Relaxed point defects in BaWO4 (I41/a)

Each is one defect in a periodic cell, named by the atoms that it adds and removes. Nearby atoms may have rearranged, and its site needn't be the most stable one. Unless it was free, the lattice is the bulk crystal's, which may come from another functional.

One W vacancy (Ba10O40W9), relaxed in r2SCAN:
59
Lattice="8.4652 2.8217 -6.3419 -2.8217 8.4652 -6.3419 -2.8217 8.4652 6.3419" pbc="T T T"
O 6.046 8.53 -8.925
O 4.73 11.255 -8.905
W 5.437 9.909 -7.963
Ba 2.592 12.778 -7.964
W -0.191 9.997 -7.803
O 4.066 14.877 -6.966
O 6.785 5.009 -6.909
O 4.159 9.334 -6.856
O -1.458 9.244 -6.8
O 1.168 10.653 -6.844
O 4.16 6.432 -5.735
O 1.135 7.81 -5.66
O 6.734 7.86 -5.665
O -1.457 12.09 -5.702
O 1.195 13.434 -5.697
Ba 2.59 15.616 -4.806
Ba 2.49 4.153 -4.682
W -0.209 7.096 -4.725
W 5.428 7.124 -4.698
Ba -2.993 9.982 -4.702
O 5.053 12.19 -4.723
W -0.152 12.788 -4.704
Ba 2.681 9.977 -4.647
O 4.727 2.779 -3.763
O 0.409 5.748 -3.724
O 6.142 5.811 -3.72
O -0.945 8.366 -3.718
O 4.691 8.388 -3.675
O 0.508 11.479 -3.691
O -0.83 14.113 -3.73
O 0.531 17.127 -3.696
O 3.297 5.819 -2.551
O 1.874 8.406 -2.573
O -2.326 11.505 -2.564
O 2.039 14.04 -2.612
O -3.719 14.111 -2.566
O -2.374 17.172 -2.512
O 1.884 2.871 -2.366
O 3.266 11.382 -2.416
W 2.634 7.149 -1.562
Ba 5.48 10.029 -1.597
W -3.067 12.783 -1.568
Ba -0.256 9.939 -1.494
W 2.617 12.762 -1.506
Ba -0.205 15.585 -1.53
Ba -0.196 4.411 -1.429
O -1.632 7.702 -0.728
O 3.975 7.853 -0.615
O 1.37 6.438 -0.521
O 1.265 12.153 -0.519
O -1.773 13.445 -0.534
O 1.53 9.216 0.51
O -4.305 14.878 0.571
O -2.152 10.555 0.696
O 4.035 10.676 0.669
O -0.974 10.038 1.098
Ba -0.287 7.338 1.582
W 2.697 9.964 1.612
O -2.595 8.582 2.296
